Relaxed point defects in Lu3TiHf2C4 (P-3m1)

Each is one defect in a periodic cell, named by the atoms that it adds and removes. Nearby atoms may have rearranged, and its site needn't be the most stable one. Unless it was free, the lattice is the bulk crystal's, which may come from another functional.

O in place of one C atom (C47Hf24Lu36OTi12, net moment 2.1 μB), relaxed in r2SCAN:
120
Lattice="0 0 -16.6469 10.0032 5.7754 -16.6469 10.0032 -5.7754 16.6469" pbc="T T T"
Lu 8.376 4.836 -26.376
Lu 10.003 3.896 -23.565
Ti 6.67 3.851 -23.17
C 6.669 2.002 -22.176
C 13.338 2.002 -22.176
C 8.269 4.774 -22.182
Hf 5.07 2.927 -20.751
Hf 8.273 2.925 -20.756
Hf 11.733 2.925 -20.756
C 1.726 0.997 -19.455
C 4.92 1.011 -19.474
C 8.418 1.01 -19.474
C 11.588 1.01 -19.474
C 15.087 1.011 -19.474
C 10.003 3.782 -19.455
C 6.681 3.857 -19.485
Ti 3.335 1.925 -18.487
Ti 10.003 1.925 -18.487
Lu 6.671 1.895 -18.075
Lu 13.335 1.895 -18.075
Lu 8.35 4.821 -18.101
Lu 5.026 0.946 -15.219
Lu 8.309 0.95 -15.219
Lu 11.697 0.95 -15.219
Lu 14.98 0.946 -15.219
Lu 1.653 0.954 -15.193
Lu 10.003 3.867 -15.193
Ti 6.669 3.85 -14.807
C 3.323 1.918 -13.809
C 10.003 1.939 -13.809
C 6.668 2.02 -13.82
C 13.338 2.02 -13.82
C 8.277 4.779 -13.839
Hf 0 0 -12.468
Hf 6.669 0 -12.464
Hf 13.338 0 -12.464
Hf 3.333 0.073 -12.538
Hf 10.003 0.078 -12.543
Hf 16.673 0.073 -12.538
Hf 4.934 2.848 -12.543
Hf 8.4 2.852 -12.538
Hf 11.606 2.852 -12.538
C 1.734 1.001 -11.112
C 4.935 1.001 -11.118
C 8.403 1.001 -11.118
C 11.604 1.001 -11.118
C 15.071 1.001 -11.118
C 10.003 3.773 -11.112
Ti 3.333 1.924 -10.124
Ti 10.003 1.926 -10.124
Lu 1.628 -0.94 -9.729
Lu 5.041 -0.939 -9.732
Lu 8.296 -0.94 -9.732
Lu 11.71 -0.94 -9.732
Lu 14.965 -0.939 -9.732
Lu 6.669 1.879 -9.732
Lu 13.338 1.879 -9.732
C 0 0 -8.323
C 6.669 0 -8.323
C 13.338 0 -8.323
Lu 6.669 -1.879 -6.915
Lu 13.338 -1.879 -6.915
Lu 1.628 0.94 -6.918
Lu 5.041 0.939 -6.915
Lu 8.296 0.94 -6.915
Lu 11.71 0.94 -6.915
Lu 14.965 0.939 -6.915
Ti 3.333 -1.924 -6.523
Ti 10.003 -1.926 -6.523
C 10.003 -3.773 -5.535
C 1.734 -1.001 -5.535
C 4.935 -1.001 -5.529
C 8.403 -1.001 -5.529
C 11.604 -1.001 -5.529
C 15.071 -1.001 -5.529
Hf 0 0 -4.179
Hf 6.669 0 -4.183
Hf 13.338 0 -4.183
Hf 8.4 -2.852 -4.109
Hf 11.606 -2.852 -4.109
Hf 4.934 -2.848 -4.104
Hf 3.333 -0.073 -4.109
Hf 10.003 -0.078 -4.104
Hf 16.673 -0.073 -4.109
C 8.277 -4.779 -2.808
C 6.668 -2.02 -2.827
C 13.338 -2.02 -2.827
C 3.323 -1.918 -2.838
C 10.003 -1.939 -2.838
Ti 6.669 -3.85 -1.84
Lu 10.003 -3.867 -1.454
Lu 1.653 -0.954 -1.454
Lu 5.026 -0.946 -1.428
Lu 8.309 -0.95 -1.428
Lu 11.697 -0.95 -1.428
Lu 14.98 -0.946 -1.428
O 0 0 0
C 6.669 0 0
C 13.338 0 0
Lu 6.671 -1.895 1.428
Lu 13.335 -1.895 1.428
Lu 8.35 -4.821 1.454
Ti 3.335 -1.925 1.84
Ti 10.003 -1.925 1.84
C 6.681 -3.857 2.838
C 10.003 -3.782 2.808
C 1.726 -0.997 2.808
C 4.92 -1.011 2.827
C 8.418 -1.01 2.827
C 11.588 -1.01 2.827
C 15.087 -1.011 2.827
Hf 5.07 -2.927 4.104
Hf 8.273 -2.925 4.109
Hf 11.733 -2.925 4.109
C 8.269 -4.774 5.535
C 6.669 -2.002 5.529
C 13.338 -2.002 5.529
Ti 6.67 -3.851 6.523
Lu 10.003 -3.896 6.918
Lu 8.376 -4.836 9.729
